Relaxed crystal structures

Ge2SiC (I-42d), relaxed in HSE06:
{"group": "I-42d", "cell": {"a": 5.096, "c": 9.902}, "sites": [["Si", "4a", 0, 0, 0], ["Ge", "8d", 0.3084, 0.25, 0.125], ["C", "4b", 0, 0, 0.5]]}

SnGe2Si (R3), relaxed in HSE06:
{"group": "R3", "cell": {"a": 11.75, "c": 7.214}, "sites": [["Sn", "9b", 0.5006, 0.8759, 0.75], ["Si", "9b", 0.8334, 0.2937, 0.9153], ["Ge", "9b", 0.8418, 0.0385, 0.4359], ["Ge", "9b", 0.1557, 0.4456, 0.5632]]}

HfGe2Si (I-42d), relaxed in HSE06:
{"group": "I-42d", "cell": {"a": 7.293, "c": 5.487}, "sites": [["Hf", "4a", 0, 0, 0], ["Ge", "8d", 0.2738, 0.25, 0.125], ["Si", "4b", 0, 0, 0.5]]}

Ge2AsP (P63mc), relaxed in HSE06:
{"group": "P6_3mc", "cell": {"a": 3.697, "c": 17.148}, "sites": [["Ge", "2b", "1/3", "2/3", 0.3253], ["Ge", "2b", "1/3", "2/3", 0.1817], ["P", "2b", "1/3", "2/3", 0.8848], ["As", "2b", "1/3", "2/3", 0.6149]]}

Ge2SeS (P-6), relaxed in HSE06:
{"group": "P-6", "cell": {"a": 11.254, "c": 3.492}, "sites": [["Ge", "3j", 0.2516, 0.0814, 0], ["Ge", "3j", 0.7487, 0.9187, 0], ["Se", "3k", 0.4092, 0.1313, 0.5], ["S", "3k", 0.6064, 0.8731, 0.5]]}

Ge2OS (R-3), relaxed in HSE06:
{"group": "R-3", "cell": {"a": 17.735, "c": 6.279}, "sites": [["Ge", "18f", 0.153, 0.1262, 0.246], ["Ge", "18f", 0.1532, 0.1264, 0.7542], ["O", "18f", 0.2078, 0.1714, 0.0002], ["S", "18f", 0.2477, 0.2044, 0.4999]]}
